Relaxed structures from a DFT study of BuSH adsorbed on Mo(110), with half a layer of O in threefold hollows (2×1)

They can include metastable forms and reference structures, such as a clean host or a free molecule. Learned potentials proposed many of the starting structures, and made any amorphous part.

A slab (C4H10Mo64O8S), relaxed in vdW-DF2 with the first 32 atoms held:
87
Lattice="11.1831 0 0 -3.7277 10.5435 0 0 0 29.7772" pbc="T T F"
Mo 0.932 1.318 5.134
Mo 3.727 1.318 5.134
Mo 6.523 1.318 5.134
Mo 9.319 1.318 5.134
Mo 0 3.954 5.134
Mo 2.796 3.954 5.134
Mo 5.592 3.954 5.134
Mo 8.387 3.954 5.134
Mo -0.932 6.59 5.134
Mo 1.864 6.59 5.134
Mo 4.66 6.59 5.134
Mo 7.456 6.59 5.134
Mo -1.864 9.226 5.134
Mo 0.932 9.226 5.134
Mo 3.727 9.226 5.134
Mo 6.523 9.226 5.134
Mo 0 0 7.417
Mo 2.796 0 7.417
Mo 5.592 0 7.417
Mo 8.387 0 7.417
Mo -0.932 2.636 7.417
Mo 1.864 2.636 7.417
Mo 4.66 2.636 7.417
Mo 7.456 2.636 7.417
Mo -1.864 5.272 7.417
Mo 0.932 5.272 7.417
Mo 3.727 5.272 7.417
Mo 6.523 5.272 7.417
Mo -2.796 7.907 7.417
Mo 0 7.907 7.417
Mo 2.796 7.907 7.417
Mo 5.592 7.907 7.417
Mo 0.922 1.317 9.721
Mo 3.703 1.334 9.707
Mo 6.508 1.331 9.745
Mo 9.301 1.333 9.654
Mo 0.01 3.956 9.729
Mo 2.798 3.961 9.729
Mo 8.37 3.969 9.664
Mo -0.942 6.604 9.723
Mo 1.857 6.607 9.689
Mo 4.655 6.607 9.739
Mo 7.434 6.614 9.667
Mo -1.868 9.232 9.734
Mo 0.913 9.248 9.682
Mo 3.727 9.241 9.733
Mo 6.501 9.248 9.667
Mo 5.572 3.977 9.764
Mo 11.044 0.1 11.921
Mo 10.118 2.711 11.912
Mo 9.164 5.376 11.916
Mo 8.254 7.995 11.938
Mo 5.467 0.094 11.965
Mo 7.508 2.588 11.983
Mo 4.586 2.681 12.042
Mo 0.871 5.24 11.964
Mo 6.548 5.236 11.982
Mo 0.011 7.893 11.998
Mo 5.616 7.869 11.986
Mo 2.648 7.991 11.96
Mo -0.92 10.516 12.015
Mo 4.68 10.491 11.996
Mo 1.864 2.61 12.059
Mo 3.565 5.346 12.075
O 1.303 0.879 13.149
O 6.941 0.916 13.143
O 0.313 3.57 13.124
O -0.545 6.222 13.12
O -1.475 8.838 13.13
O 4.16 8.842 13.138
O 6.176 3.567 13.169
O 5.216 6.247 13.171
H 2.479 6.414 13.155
S 3.331 3.608 13.966
H 5.013 2.627 15.443
H 5.598 5.059 15.37
C 4.261 3.391 15.63
H 3.206 5.986 15.577
H 5.147 7.515 15.925
C 4.878 4.709 16.112
H 3.492 3.01 16.303
C 3.867 5.828 16.435
C 4.563 7.158 16.777
H 5.45 4.465 17.018
H 3.832 7.931 17.026
H 3.228 5.51 17.268
H 5.237 7.045 17.631
